Relaxed surfaces of Mo4N3 (Imm2)

Miller indices refer to the conventional cell with roughly a = 2.9 Å, b = 7.1 Å, c = 7.5 Å. A slab's termination, or an adsorbate's site, needn't be the most stable one. Unless it was free, the lattice is the bulk crystal's, which may come from another functional.

A (011) slab with O added as an adsorbate (Mo32N24O), relaxed in RPBE with the first 42 atoms held:
57
Lattice="5.7592 0 0 0 10.3973 0 0 0 24.9615" pbc="T T F"
N 0 9.934 6.281
N 2.88 9.934 6.281
N 0 2.215 6.822
N 2.88 2.215 6.822
N 1.44 7.206 6.786
N 4.319 7.206 6.786
Mo 1.44 0.642 7.149
Mo 4.319 0.642 7.149
Mo 0 5.851 7.297
Mo 2.88 5.851 7.297
Mo 0 8.548 7.626
Mo 2.88 8.548 7.626
Mo 1.44 3.317 7.711
Mo 4.319 3.317 7.711
N 1.44 1.604 9.151
N 4.319 1.604 9.151
N 0 6.803 9.151
N 2.88 6.803 9.151
Mo 0 0.003 9.606
Mo 2.88 0.003 9.606
Mo 1.44 5.201 9.606
Mo 4.319 5.201 9.606
Mo 0 2.799 10.246
Mo 2.88 2.799 10.246
Mo 1.44 7.998 10.246
Mo 4.319 7.998 10.246
N 0 4.835 11.231
N 2.88 4.835 11.231
N 1.44 10.034 11.231
N 4.319 10.034 11.231
N 1.44 2.401 11.876
N 4.319 2.401 11.876
N 0 7.599 11.876
N 2.88 7.599 11.876
Mo 0 0.796 12.363
Mo 2.88 0.796 12.363
Mo 1.44 5.994 12.363
Mo 4.319 5.994 12.363
Mo 0 3.564 12.976
Mo 2.88 3.564 12.976
Mo 1.44 8.762 12.976
Mo 4.319 8.762 12.976
N 4.319 7.093 14.339
N 2.89 1.78 14.397
N 5.749 1.78 14.4
N 1.44 7.085 14.365
Mo 1.44 0.253 14.651
Mo 4.319 0.267 14.812
Mo 2.901 5.581 14.844
Mo 5.738 5.581 14.845
Mo 1.44 3.122 15.201
Mo 4.319 3.108 15.189
Mo 0.068 8.392 15.313
Mo 2.811 8.391 15.313
N 1.44 4.816 16.043
N 4.319 4.792 16.063
O 4.319 9.292 16.357
